Relaxed structures from a DFT study of these cases:
- isopropoxodimethylaluminium adsorbed on a full inhibitor layer of acetylacetone (enol) (bound by Hacac → C5H7O2* + ½ H2; 2.7 per nm²) on bare Cu(111)
- the reaction [C5H7O2]* + AlMe2(OiPr) → Me* + [C5H7O2]AlMe(OiPr)* (AlMe2(OiPr) = isopropoxodimethylaluminium) at a full inhibitor layer of acetylacetone (enol) (bound by Hacac → C5H7O2* + ½ H2; 2.7 per nm²) on bare Cu(111)
- the reaction AlMe2(OiPr) → AlMe(OiPr)* + Me* (AlMe2(OiPr) = isopropoxodimethylaluminium) at a full inhibitor layer of acetylacetone (enol) (bound by Hacac → C5H7O2* + ½ H2; 2.7 per nm²) on bare Cu(111)
- the reaction AlMe2(OiPr) → C5H12AlO* + H* (by C-H scission; AlMe2(OiPr) = isopropoxodimethylaluminium) at a full inhibitor layer of acetylacetone (enol) (bound by Hacac → C5H7O2* + ½ H2; 2.7 per nm²) on bare Cu(111)
- isopropoxodimethylaluminium adsorbed on a full inhibitor layer of acetylacetone (enol) (bound by Hacac → C5H7O2* + ½ H2; 2.7 per nm²), less one molecule per cell, on bare Cu(111)
- the reaction AlMe2(OiPr) → AlMe(OiPr)* + Me* (AlMe2(OiPr) = isopropoxodimethylaluminium) at a full inhibitor layer of acetylacetone (enol) (bound by Hacac → C5H7O2* + ½ H2; 2.7 per nm²), less one molecule per cell, on bare Cu(111)

They can include metastable forms and reference structures, such as a clean host or a free molecule. Learned potentials proposed many of the starting structures, and made any amorphous part.

A slab (AlC25Cu108H41O9), relaxed in r2SCAN+rVV10 with the first 54 atoms held:
184
Lattice="13.0813 0 0 -6.5407 11.3288 0 0 0 27.5" pbc="T T F"
Cu 2.907 0 6
Cu 7.267 0 6
Cu 11.628 0 6
Cu 0.727 1.259 6
Cu 5.087 1.259 6
Cu 9.448 1.259 6
Cu -1.454 2.518 6
Cu 2.907 2.518 6
Cu 7.267 2.518 6
Cu 0.727 3.776 6
Cu 5.087 3.776 6
Cu 9.448 3.776 6
Cu -1.454 5.035 6
Cu 2.907 5.035 6
Cu 7.267 5.035 6
Cu -3.634 6.294 6
Cu 0.727 6.294 6
Cu 5.087 6.294 6
Cu -1.454 7.553 6
Cu 2.907 7.553 6
Cu 7.267 7.553 6
Cu -3.634 8.811 6
Cu 0.727 8.811 6
Cu 5.087 8.811 6
Cu -5.814 10.07 6
Cu -1.453 10.07 6
Cu 2.907 10.07 6
Cu 1.454 0 8.055
Cu 5.814 0 8.055
Cu 10.174 0 8.055
Cu -0.727 1.259 8.055
Cu 3.634 1.259 8.055
Cu 7.994 1.259 8.055
Cu 1.454 2.518 8.055
Cu 5.814 2.518 8.055
Cu 10.174 2.518 8.055
Cu -0.727 3.776 8.055
Cu 3.634 3.776 8.055
Cu 7.994 3.776 8.055
Cu -2.907 5.035 8.055
Cu 1.454 5.035 8.055
Cu 5.814 5.035 8.055
Cu -0.727 6.294 8.055
Cu 3.634 6.294 8.055
Cu 7.994 6.294 8.055
Cu -2.907 7.553 8.055
Cu 1.454 7.553 8.055
Cu 5.814 7.553 8.055
Cu -5.087 8.811 8.055
Cu -0.727 8.811 8.055
Cu 3.634 8.811 8.055
Cu -2.907 10.07 8.055
Cu 1.454 10.07 8.055
Cu 5.814 10.07 8.055
Cu 2.188 1.234 10.087
Cu 6.546 1.221 10.131
Cu 10.887 1.25 10.141
Cu -0.025 2.512 10.099
Cu 4.367 2.528 10.102
Cu 8.707 2.502 10.103
Cu 10.888 3.747 10.145
Cu 2.159 3.762 10.09
Cu 6.526 3.762 10.113
Cu -0.012 5.014 10.085
Cu 4.372 5.01 10.104
Cu 8.706 5.02 10.082
Cu -2.169 6.28 10.12
Cu 2.183 6.293 10.081
Cu 6.551 6.291 10.119
Cu -0.019 7.548 10.1
Cu 4.339 7.543 10.092
Cu 8.707 7.559 10.123
Cu -2.203 8.785 10.132
Cu 2.176 8.803 10.123
Cu 6.542 8.779 10.091
Cu -4.354 10.054 10.107
Cu 0.012 10.06 10.071
Cu 4.354 10.074 10.107
Cu -2.201 11.315 10.08
Cu 2.159 11.307 10.085
Cu 6.521 11.323 10.082
Cu 0.731 6.25 12.047
Cu 0.76 1.239 12.057
Cu 9.38 1.219 12.117
Cu 5.049 1.25 12.091
Cu 7.187 2.448 12.121
Cu 2.895 2.498 12.105
Cu 0.779 3.753 12.135
Cu 9.442 3.769 12.13
Cu 2.902 5.021 12.087
Cu -1.472 5.051 12.15
Cu 7.221 5.075 12.111
Cu 5.063 6.304 12.105
Cu 9.456 6.272 12.073
Cu 0.69 8.799 12.12
Cu 5.082 8.793 12.113
Cu -1.445 10.088 12.057
Cu 2.944 10.089 12.129
Cu 7.224 10.053 12.055
Cu 2.904 0.014 12.171
Cu 11.597 2.474 12.202
Cu 5.055 3.773 12.22
Cu -1.474 7.531 12.224
Cu 2.951 7.538 12.168
Cu 7.239 7.545 12.218
Cu -3.659 8.792 12.199
Cu 5.13 11.278 12.187
Cu 0.73 11.284 12.346
H -0.149 9.984 13.069
O 7.924 3.754 13.614
O -0.593 3.886 13.745
C 8.737 0.002 13.831
O 1.666 7.811 13.805
O 11.763 1.233 13.946
O -3.793 10.12 13.871
O 8.06 7.541 14.114
H 2.943 10.544 14.092
H 9.243 0.932 14.164
O 5.043 3.892 14.219
O -1.124 7.744 14.271
H 1.637 1.082 14.689
H 5.533 1.367 14.91
C 7.983 3.851 14.912
C -4.494 10.349 14.923
H -1.651 11.067 14.927
C -0.263 3.745 14.984
H 9.867 4.802 15.011
H 1.355 5.097 15.008
C 1.707 8.256 14.991
H 3.819 8.46 14.96
H 9.929 3.054 15.147
H 5.789 6.849 15.131
C 7.506 8.097 15.113
C 11.993 1.408 15.184
C -0.795 8.324 15.317
Al 0.894 11.032 15.313
C 2.08 0.42 15.446
C 5.606 0.4 15.42
C 5.509 3.915 15.381
C 9.365 3.936 15.461
H -0.169 5.798 15.51
H 3.113 0.75 15.565
C 0.452 4.904 15.601
C -5.298 9.401 15.558
H 5.29 10.663 15.601
C -0.54 2.596 15.714
C 6.881 3.888 15.742
C 3.03 8.242 15.686
C 0.553 8.758 15.65
C 6.478 7.293 15.857
H -2.83 8.467 15.942
C 11.632 0.284 16.101
H 3.543 4.292 16.128
H 3.215 7.228 16.059
H 10.554 0.327 16.314
H 1.534 0.533 16.381
H 6.973 6.461 16.363
C -1.838 8.508 16.386
H 7.262 9.732 16.445
H 5.279 0.546 16.457
C 4.508 3.964 16.51
H 9.392 4.011 16.547
H 3.067 8.945 16.517
H 0.72 4.73 16.642
H 5.925 7.885 16.587
H 0.693 8.962 16.711
H -0.297 2.602 16.769
H 7.092 3.948 16.802
O 1.843 11.29 16.762
H 4.389 2.957 16.923
H -1.702 9.441 16.935
H 12.167 0.333 17.05
H -1.745 7.685 17.104
H 4.84 4.615 17.321
H 6.912 1.892 17.85
C 1.357 11.32 18.083
H 0.397 10.774 18.152
H 8.575 1.999 18.444
C 7.644 1.429 18.514
H 2.502 9.591 18.711
H 3.32 11.142 18.946
C 2.355 10.632 19.005
H 7.274 1.483 19.541
H 2.015 10.65 20.043

A slab (AlC25Cu108H41O9), relaxed in r2SCAN+rVV10 with the first 54 atoms held:
184
Lattice="13.0813 0 0 -6.5407 11.3288 0 0 0 27.5" pbc="T T F"
Cu 2.907 0 6
Cu 7.267 0 6
Cu 11.628 0 6
Cu 0.727 1.259 6
Cu 5.087 1.259 6
Cu 9.448 1.259 6
Cu -1.454 2.518 6
Cu 2.907 2.518 6
Cu 7.267 2.518 6
Cu 0.727 3.776 6
Cu 5.087 3.776 6
Cu 9.448 3.776 6
Cu -1.454 5.035 6
Cu 2.907 5.035 6
Cu 7.267 5.035 6
Cu -3.634 6.294 6
Cu 0.727 6.294 6
Cu 5.087 6.294 6
Cu -1.454 7.553 6
Cu 2.907 7.553 6
Cu 7.267 7.553 6
Cu -3.634 8.811 6
Cu 0.727 8.811 6
Cu 5.087 8.811 6
Cu -5.814 10.07 6
Cu -1.453 10.07 6
Cu 2.907 10.07 6
Cu 1.454 0 8.055
Cu 5.814 0 8.055
Cu 10.174 0 8.055
Cu -0.727 1.259 8.055
Cu 3.634 1.259 8.055
Cu 7.994 1.259 8.055
Cu 1.454 2.518 8.055
Cu 5.814 2.518 8.055
Cu 10.174 2.518 8.055
Cu -0.727 3.776 8.055
Cu 3.634 3.776 8.055
Cu 7.994 3.776 8.055
Cu -2.907 5.035 8.055
Cu 1.454 5.035 8.055
Cu 5.814 5.035 8.055
Cu -0.727 6.294 8.055
Cu 3.634 6.294 8.055
Cu 7.994 6.294 8.055
Cu -2.907 7.553 8.055
Cu 1.454 7.553 8.055
Cu 5.814 7.553 8.055
Cu -5.087 8.811 8.055
Cu -0.727 8.811 8.055
Cu 3.634 8.811 8.055
Cu -2.907 10.07 8.055
Cu 1.454 10.07 8.055
Cu 5.814 10.07 8.055
Cu 2.168 1.24 10.107
Cu 6.558 1.238 10.143
Cu 10.895 1.236 10.113
Cu -0.003 2.502 10.091
Cu 4.367 2.518 10.096
Cu 8.702 2.497 10.111
Cu 2.156 3.762 10.093
Cu 6.526 3.75 10.144
Cu 10.893 3.755 10.071
Cu -0.002 5.021 10.111
Cu 4.373 5.004 10.112
Cu 8.703 5.024 10.064
Cu -2.182 6.302 10.098
Cu 2.17 6.293 10.088
Cu 6.543 6.301 10.102
Cu -0.011 7.544 10.116
Cu 4.338 7.531 10.09
Cu 8.707 7.551 10.099
Cu -2.177 8.788 10.128
Cu 2.171 8.805 10.123
Cu 6.546 8.801 10.088
Cu -4.355 10.064 10.103
Cu 0.01 10.07 10.083
Cu 4.356 10.074 10.115
Cu -2.2 11.318 10.1
Cu 2.163 11.311 10.088
Cu 6.532 11.32 10.127
Cu 0.744 1.249 12.13
Cu 9.433 1.245 12.122
Cu 5.088 1.257 12.084
Cu 2.914 2.528 12.07
Cu 11.565 2.528 12.094
Cu 9.435 3.783 12.084
Cu -1.494 5.018 12.077
Cu 2.911 5.017 12.082
Cu 7.263 5.044 12.113
Cu 0.697 6.225 12.128
Cu 9.421 6.245 12.087
Cu 5.087 6.273 12.126
Cu 2.96 7.536 12.144
Cu -3.588 8.788 12.118
Cu 0.674 8.826 12.131
Cu 5.067 8.768 12.073
Cu -1.454 10.08 12.115
Cu 2.925 10.09 12.145
Cu 7.237 10.067 12.09
Cu 7.257 2.55 12.227
Cu 0.739 3.788 12.167
Cu -1.484 7.498 12.23
Cu 7.238 7.495 12.179
Cu -3.605 11.318 12.166
Cu 5.106 11.319 12.207
Cu 5.081 3.766 12.271
Cu 0.736 11.321 12.296
H -0.11 10.001 13.081
O 1.506 7.514 13.625
O -5.095 8.912 13.632
C 8.748 0.045 13.748
O -0.079 2.543 13.68
O 2.293 0.322 14.032
H 9.537 0.772 14.062
O -1.343 7.408 14.235
H 2.53 10.418 14.199
O 5.523 11.145 14.171
O 4.645 3.447 14.269
O 7.392 2.55 14.417
H 4.885 0.639 14.719
H 9.386 4.344 14.667
H -1.134 4.758 14.724
C -0.574 2.717 14.87
C 1.579 7.678 14.913
C -5.104 8.934 14.932
H 3.459 8.661 14.957
Al 7.449 0.819 15.075
C 2.097 0.006 15.234
C 7.482 3.611 15.194
H 8.18 6.839 15.165
H 3.547 6.932 15.152
H 6.534 7.418 15.243
C 11.867 0.325 15.307
C 5.022 4.027 15.312
H 0.497 4.507 15.305
C 5.606 0.242 15.442
C -0.524 4.121 15.38
C -0.891 7.603 15.389
C 2.967 7.813 15.445
H -1.049 10.482 15.444
C 11.976 1.7 15.639
C 8.868 3.999 15.577
C 7.558 7.648 15.562
C 6.383 4.295 15.652
C 0.479 7.733 15.747
C -4.791 10.041 15.696
H 2.317 2.057 15.753
H 3.024 4.648 15.775
H 9.404 3.117 15.937
H 5.164 9.704 16.162
C 2.245 1.096 16.26
C 3.963 4.453 16.295
H 8.89 4.795 16.321
H -2.582 8.532 16.28
H 5.304 0.604 16.433
H -0.882 4.212 16.405
H 6.562 5.051 16.407
C 4.901 10.729 16.414
O 8.402 0.902 16.543
H -2.521 6.787 16.486
C -1.912 7.694 16.494
H 2.998 7.945 16.526
H 3.812 10.822 16.523
H 11.656 1.968 16.639
H 7.614 7.667 16.65
H 3.165 0.927 16.826
H 0.686 7.889 16.798
H -4.882 9.926 16.77
H 4.266 5.324 16.877
H 1.409 1.1 16.962
H 3.796 3.631 16.998
H 5.349 11.009 17.369
H -1.467 7.828 17.479
H 0.391 10.348 17.725
C 7.933 0.927 17.867
H 6.984 1.49 17.927
H 2.056 10.258 18.325
H 9.122 2.656 18.382
C 1.129 10.838 18.364
H 9.906 1.104 18.711
C 8.954 1.64 18.744
H 0.759 10.834 19.393
H 8.621 1.693 19.783

A slab (C20Cu108H28O8), relaxed in r2SCAN+rVV10 with the first 54 atoms held:
164
Lattice="13.0813 0 0 -6.5407 11.3288 0 0 0 25" pbc="T T F"
Cu 2.907 0 6
Cu 7.267 0 6
Cu 11.628 0 6
Cu 0.727 1.259 6
Cu 5.087 1.259 6
Cu 9.448 1.259 6
Cu -1.454 2.518 6
Cu 2.907 2.518 6
Cu 7.267 2.518 6
Cu 0.727 3.776 6
Cu 5.087 3.776 6
Cu 9.448 3.776 6
Cu -1.454 5.035 6
Cu 2.907 5.035 6
Cu 7.267 5.035 6
Cu -3.634 6.294 6
Cu 0.727 6.294 6
Cu 5.087 6.294 6
Cu -1.454 7.553 6
Cu 2.907 7.553 6
Cu 7.267 7.553 6
Cu -3.634 8.811 6
Cu 0.727 8.811 6
Cu 5.087 8.811 6
Cu -5.814 10.07 6
Cu -1.453 10.07 6
Cu 2.907 10.07 6
Cu 1.454 0 8.056
Cu 5.814 0 8.056
Cu 10.174 0 8.056
Cu -0.727 1.259 8.056
Cu 3.634 1.259 8.056
Cu 7.994 1.259 8.056
Cu 1.454 2.518 8.056
Cu 5.814 2.518 8.056
Cu 10.174 2.518 8.056
Cu -0.727 3.776 8.056
Cu 3.634 3.776 8.056
Cu 7.994 3.776 8.056
Cu -2.907 5.035 8.056
Cu 1.454 5.035 8.056
Cu 5.814 5.035 8.056
Cu -0.727 6.294 8.056
Cu 3.634 6.294 8.056
Cu 7.994 6.294 8.056
Cu -2.907 7.553 8.056
Cu 1.454 7.553 8.056
Cu 5.814 7.553 8.056
Cu -5.087 8.811 8.056
Cu -0.727 8.811 8.056
Cu 3.634 8.811 8.056
Cu -2.907 10.07 8.056
Cu 1.454 10.07 8.056
Cu 5.814 10.07 8.056
Cu 2.167 1.234 10.108
Cu 10.902 1.236 10.125
Cu 6.545 1.264 10.105
Cu -0.012 2.502 10.09
Cu 4.364 2.508 10.097
Cu 8.693 2.507 10.107
Cu 2.158 3.76 10.089
Cu 6.528 3.751 10.143
Cu 10.894 3.752 10.081
Cu -0.003 5.023 10.114
Cu 4.372 5.001 10.101
Cu 8.708 5.021 10.07
Cu -2.18 6.3 10.098
Cu 2.169 6.294 10.097
Cu 6.541 6.297 10.104
Cu -0.012 7.539 10.123
Cu 4.334 7.533 10.094
Cu 8.707 7.55 10.104
Cu -2.183 8.783 10.133
Cu 2.171 8.79 10.092
Cu 6.543 8.798 10.097
Cu -4.364 10.062 10.107
Cu -0.002 10.05 10.085
Cu 4.368 10.073 10.105
Cu -2.2 11.317 10.1
Cu 2.173 11.323 10.075
Cu 6.527 11.314 10.132
Cu 0.733 1.234 12.113
Cu 5.104 1.222 12.099
Cu 9.426 1.237 12.117
Cu 2.913 2.523 12.073
Cu 11.553 2.522 12.129
Cu 9.437 3.781 12.1
Cu -1.495 5.014 12.086
Cu 2.909 5.017 12.08
Cu 7.264 5.036 12.112
Cu 0.696 6.222 12.142
Cu 9.424 6.246 12.088
Cu 5.076 6.276 12.12
Cu -3.59 8.788 12.124
Cu 5.051 8.774 12.086
Cu 0.707 8.858 12.126
Cu -1.437 10.068 12.114
Cu 2.896 10.08 12.084
Cu 7.224 10.071 12.111
Cu 0.726 11.307 12.1
Cu 7.27 2.506 12.23
Cu 0.737 3.784 12.153
Cu 5.078 3.762 12.212
Cu -1.46 7.534 12.231
Cu 2.945 7.541 12.163
Cu 7.229 7.49 12.182
Cu -3.596 11.317 12.167
Cu 5.046 11.315 12.246
O 1.423 7.552 13.644
O 7.975 8.841 13.645
O 0.007 2.486 13.657
O 2.366 0.178 14.057
O 4.831 3.188 14.119
O 7.593 2.361 14.182
O -1.428 7.191 14.218
O 5.53 11.131 14.206
C -0.215 2.621 14.927
H 9.611 3.994 14.944
H -0.666 4.684 14.938
H 3.68 5.381 14.91
C 1.429 7.87 14.904
C -5.048 8.816 14.94
H 2.916 9.368 14.899
C 7.639 3.243 15.092
C 5.231 3.94 15.068
H 3.544 7.752 15.133
H 1.025 4.329 15.205
H 8.157 6.71 15.156
H 6.533 7.345 15.23
C -4.142 11.131 15.258
C 12.117 0.263 15.374
C -0.989 7.372 15.382
C 2.721 8.417 15.412
C 0.013 3.998 15.46
C 6.545 4 15.548
C 7.562 7.539 15.556
C -0.636 1.591 15.748
C 8.994 3.488 15.701
C 4.175 4.807 15.703
C 0.332 7.742 15.737
C -4.58 9.865 15.717
H 9.485 2.535 15.91
H 4.016 0.916 16.061
H 2.482 1.766 16.062
C 2.944 0.795 16.248
H 3.412 4.167 16.154
H 5.337 9.622 16.169
H -2.54 6.266 16.332
H 6.736 4.688 16.362
H -2.712 8.012 16.443
H -0.146 4.074 16.535
H 4.568 5.485 16.46
C -1.989 7.194 16.496
H 2.715 8.581 16.488
C 5.2 10.652 16.494
H 8.958 4.103 16.6
H 7.616 7.544 16.644
H 4.143 10.798 16.737
H -0.723 1.823 16.803
H 0.5 7.964 16.783
H -4.564 9.702 16.788
H 2.786 0.497 17.284
H 5.78 10.842 17.397
H -1.53 7.185 17.484

A slab (C20Cu108H28O8), relaxed in r2SCAN+rVV10 with the first 54 atoms held:
164
Lattice="13.0813 0 0 -6.5407 11.3288 0 0 0 25" pbc="T T F"
Cu 2.907 0 6
Cu 7.267 0 6
Cu 11.628 0 6
Cu 0.727 1.259 6
Cu 5.087 1.259 6
Cu 9.448 1.259 6
Cu -1.454 2.518 6
Cu 2.907 2.518 6
Cu 7.267 2.518 6
Cu 0.727 3.776 6
Cu 5.087 3.776 6
Cu 9.448 3.776 6
Cu -1.454 5.035 6
Cu 2.907 5.035 6
Cu 7.267 5.035 6
Cu -3.634 6.294 6
Cu 0.727 6.294 6
Cu 5.087 6.294 6
Cu -1.454 7.553 6
Cu 2.907 7.553 6
Cu 7.267 7.553 6
Cu -3.634 8.811 6
Cu 0.727 8.811 6
Cu 5.087 8.811 6
Cu -5.814 10.07 6
Cu -1.453 10.07 6
Cu 2.907 10.07 6
Cu 1.454 0 8.056
Cu 5.814 0 8.056
Cu 10.174 0 8.056
Cu -0.727 1.259 8.056
Cu 3.634 1.259 8.056
Cu 7.994 1.259 8.056
Cu 1.454 2.518 8.056
Cu 5.814 2.518 8.056
Cu 10.174 2.518 8.056
Cu -0.727 3.776 8.056
Cu 3.634 3.776 8.056
Cu 7.994 3.776 8.056
Cu -2.907 5.035 8.056
Cu 1.454 5.035 8.056
Cu 5.814 5.035 8.056
Cu -0.727 6.294 8.056
Cu 3.634 6.294 8.056
Cu 7.994 6.294 8.056
Cu -2.907 7.553 8.056
Cu 1.454 7.553 8.056
Cu 5.814 7.553 8.056
Cu -5.087 8.811 8.056
Cu -0.727 8.811 8.056
Cu 3.634 8.811 8.056
Cu -2.907 10.07 8.056
Cu 1.454 10.07 8.056
Cu 5.814 10.07 8.056
Cu 6.548 1.235 10.123
Cu 10.875 1.246 10.087
Cu 2.173 1.251 10.064
Cu 0.001 2.524 10.105
Cu 4.357 2.521 10.089
Cu 8.709 2.495 10.119
Cu 2.158 3.772 10.108
Cu 6.524 3.755 10.109
Cu 10.88 3.772 10.119
Cu 0.005 5.019 10.127
Cu 4.369 5.011 10.102
Cu 8.697 5.006 10.076
Cu -2.171 6.28 10.081
Cu 2.165 6.287 10.094
Cu 6.549 6.29 10.125
Cu -0.008 7.528 10.088
Cu 4.355 7.537 10.071
Cu 8.71 7.559 10.112
Cu 2.191 8.817 10.1
Cu 6.536 8.792 10.093
Cu -4.36 10.038 10.099
Cu -0.023 10.07 10.127
Cu 4.338 10.053 10.099
Cu -2.188 11.3 10.083
Cu 6.532 11.325 10.054
Cu -2.19 8.786 10.155
Cu 2.174 11.304 10.181
Cu 9.455 6.263 12.027
Cu 2.852 0.024 12.067
Cu 0.708 1.228 12.104
Cu 5.036 1.233 12.071
Cu 2.88 2.483 12.085
Cu 7.205 2.451 12.129
Cu 11.639 2.494 12.092
Cu 9.472 3.782 12.149
Cu -1.47 4.98 12.138
Cu 2.915 5.037 12.097
Cu 7.224 5.066 12.115
Cu 5.062 6.301 12.124
Cu -1.442 7.521 12.135
Cu 2.928 7.524 12.116
Cu 0.748 8.782 12.051
Cu 5.091 8.782 12.108
Cu 7.231 10.086 12.077
Cu 5.11 11.299 12.064
Cu 9.461 1.266 12.168
Cu 0.726 3.743 12.222
Cu 5.041 3.78 12.186
Cu 0.799 6.283 12.159
Cu 7.223 7.54 12.21
Cu -3.666 8.791 12.206
Cu -1.462 10.077 12.189
Cu 0.702 11.31 12.23
Cu 2.962 9.998 12.26
O 7.931 3.737 13.62
O -0.701 6.265 13.734
O 8.338 7.997 13.942
O -2.536 9.655 13.896
O 5.112 3.386 14.13
O 9.783 1.354 14.169
O 0.963 3.842 14.202
O 0.851 11.103 14.238
H 0.251 8.617 14.536
C 10.286 0.287 14.62
C 1.676 10.202 14.578
C 3.095 10.347 14.571
H 3.903 0.938 14.786
H 12.194 1.209 14.898
C 7.928 3.995 14.894
H 9.781 4.987 14.863
C -3.08 10.205 14.915
C -0.924 6.08 15.001
H -2.757 7.158 15.009
H 5.942 8.389 14.97
C 8.039 8.666 14.994
H 3.652 9.513 14.98
C 1.112 8.923 15.135
H 1.838 8.111 15.17
H 5.649 10.79 15.248
C 11.615 0.385 15.32
C 5.455 3.821 15.26
H 9.862 3.321 15.39
C 0.496 4.018 15.353
H -1.326 11.305 15.433
C 4.129 0.098 15.461
C 9.273 4.239 15.479
C -4.269 9.722 15.491
C -1.872 7.045 15.64
C 6.782 4.081 15.668
H -1.418 8.036 15.69
C 6.77 8.259 15.678
H 3.581 4.671 15.774
C -0.371 5.06 15.76
H 6.81 7.189 15.899
H 1.457 2.205 15.966
C 4.339 4.039 16.245
H 0.751 9.125 16.151
H 11.434 0.593 16.381
C 0.9 3.023 16.419
H -4.632 10.231 16.376
H 3.784 0.351 16.463
H 3.862 3.079 16.452
H 9.237 4.571 16.515
H -2.164 6.737 16.642
H 6.572 8.823 16.589
H 6.926 4.363 16.703
H -0.667 5.041 16.802
H 0.018 2.632 16.931
H 1.521 3.511 17.174
H 4.671 4.487 17.181

A slab (AlC25Cu108H41O9), relaxed in r2SCAN+rVV10 with the first 54 atoms held:
184
Lattice="13.0813 0 0 -6.5407 11.3288 0 0 0 27.5" pbc="T T F"
Cu 2.907 0 6
Cu 7.267 0 6
Cu 11.628 0 6
Cu 0.727 1.259 6
Cu 5.087 1.259 6
Cu 9.448 1.259 6
Cu -1.454 2.518 6
Cu 2.907 2.518 6
Cu 7.267 2.518 6
Cu 0.727 3.776 6
Cu 5.087 3.776 6
Cu 9.448 3.776 6
Cu -1.454 5.035 6
Cu 2.907 5.035 6
Cu 7.267 5.035 6
Cu -3.634 6.294 6
Cu 0.727 6.294 6
Cu 5.087 6.294 6
Cu -1.454 7.553 6
Cu 2.907 7.553 6
Cu 7.267 7.553 6
Cu -3.634 8.811 6
Cu 0.727 8.811 6
Cu 5.087 8.811 6
Cu -5.814 10.07 6
Cu -1.453 10.07 6
Cu 2.907 10.07 6
Cu 1.454 0 8.055
Cu 5.814 0 8.055
Cu 10.174 0 8.055
Cu -0.727 1.259 8.055
Cu 3.634 1.259 8.055
Cu 7.994 1.259 8.055
Cu 1.454 2.518 8.055
Cu 5.814 2.518 8.055
Cu 10.174 2.518 8.055
Cu -0.727 3.776 8.055
Cu 3.634 3.776 8.055
Cu 7.994 3.776 8.055
Cu -2.907 5.035 8.055
Cu 1.454 5.035 8.055
Cu 5.814 5.035 8.055
Cu -0.727 6.294 8.055
Cu 3.634 6.294 8.055
Cu 7.994 6.294 8.055
Cu -2.907 7.553 8.055
Cu 1.454 7.553 8.055
Cu 5.814 7.553 8.055
Cu -5.087 8.811 8.055
Cu -0.727 8.811 8.055
Cu 3.634 8.811 8.055
Cu -2.907 10.07 8.055
Cu 1.454 10.07 8.055
Cu 5.814 10.07 8.055
Cu 2.183 1.233 10.098
Cu 6.539 1.244 10.097
Cu 10.89 1.248 10.068
Cu -0.004 2.526 10.092
Cu 4.37 2.491 10.124
Cu 8.723 2.516 10.113
Cu 2.153 3.766 10.103
Cu 6.532 3.756 10.096
Cu -0.02 5.02 10.132
Cu 4.363 5.007 10.091
Cu 8.716 5.013 10.134
Cu -2.178 6.268 10.123
Cu 2.181 6.277 10.071
Cu 6.545 6.28 10.11
Cu -4.355 7.549 10.124
Cu -0.022 7.54 10.089
Cu 4.349 7.542 10.07
Cu 2.175 8.799 10.082
Cu 6.539 8.784 10.088
Cu -4.364 10.053 10.119
Cu -0.011 10.055 10.083
Cu 4.349 10.057 10.077
Cu -2.2 11.308 10.109
Cu 2.147 11.304 10.113
Cu 6.527 11.324 10.065
Cu 10.888 3.785 10.16
Cu -2.198 8.811 10.171
Cu 0.688 1.247 12.085
Cu 9.456 1.194 12.099
Cu 11.608 2.44 12.086
Cu 2.891 2.512 12.114
Cu 7.3 2.461 12.103
Cu 2.905 5.032 12.12
Cu 7.24 5.06 12.125
Cu 0.786 6.309 12.079
Cu 5.047 6.305 12.097
Cu 9.433 6.264 12.115
Cu 2.915 7.539 12.119
Cu -1.42 7.574 12.143
Cu 0.767 8.774 12.106
Cu 5.049 8.797 12.111
Cu 2.903 10.036 12.135
Cu 7.172 10.081 12.062
Cu 5.062 11.299 12.113
Cu 2.849 0.031 12.17
Cu 5.081 1.222 12.151
Cu 0.761 3.741 12.199
Cu 9.447 3.731 12.234
Cu 5.025 3.772 12.154
Cu -1.417 5.016 12.248
Cu 7.217 7.543 12.162
Cu -3.664 8.837 12.217
Cu -1.394 10.068 12.178
Cu 0.734 11.296 12.2
O 6.518 3.682 13.634
C 5.846 0.054 13.843
O -2.025 6.424 13.809
O 8.334 7.918 13.907
O -0.284 4.211 13.951
O -3.736 10.521 14.007
H 5.304 0.944 14.208
O 9.371 3.694 14.229
H 6.833 0.098 14.328
H -1.212 10.528 14.3
H 1.242 1.293 14.732
H 3.944 7.128 14.832
H 11.775 0.267 14.854
H 10.437 1.43 14.949
C 6.446 3.765 14.932
C -1.464 6.739 14.923
H 6.247 6.767 14.862
H -2.426 8.643 14.924
H 4.533 9.388 14.938
C 0.119 4.811 15.008
H 4.605 4.797 15.008
C 7.707 8.3 14.959
C -4.571 10.654 14.96
H 4.451 3.063 15.14
H 2.051 3.933 15.07
H 2.217 6.823 15.092
C 8.916 3.743 15.395
C 1.769 0.707 15.499
C 10.999 0.672 15.504
C 5.06 3.912 15.468
C -0.421 6.003 15.498
C -5.316 9.591 15.491
C 3.139 7.179 15.564
C 6.853 7.266 15.626
C -1.967 7.953 15.633
C 3.732 9.61 15.632
H 2.735 1.191 15.655
C 7.544 3.761 15.764
C 1.229 4.144 15.763
C 3.537 10.943 16.004
H 0.873 3.181 16.136
H -2.16 3.788 16.14
H 7.5 6.494 16.055
C 2.917 8.561 16.062
H -1.183 8.457 16.201
H -2.749 7.654 16.34
H 1.19 0.72 16.422
H 11.457 1.179 16.358
H 0 6.398 16.415
H 3.351 6.518 16.408
H 6.214 7.68 16.405
H 7.146 9.799 16.354
C 9.907 3.795 16.532
H 4.927 1.169 16.572
H 5.026 3.992 16.553
H 1.587 4.74 16.601
O 9.129 0.003 16.781
H 7.341 3.82 16.826
O 1.949 8.702 16.897
H 9.756 4.703 17.123
H -2.806 10.314 17.112
H 9.754 2.943 17.2
O -0.171 10.465 17.389
C 5.247 1.234 17.615
H 6.199 1.768 17.635
Al 1.491 10.237 17.747
C -2.444 10.395 18.14
H 4.506 1.807 18.18
C -1.127 11.155 18.164
H -2.311 9.385 18.533
H -3.202 10.904 18.739
H -0.787 11.224 19.211
C 2.039 10.303 19.615
H 3.099 10.065 19.74
H 1.892 11.299 20.046
H 1.479 9.606 20.246
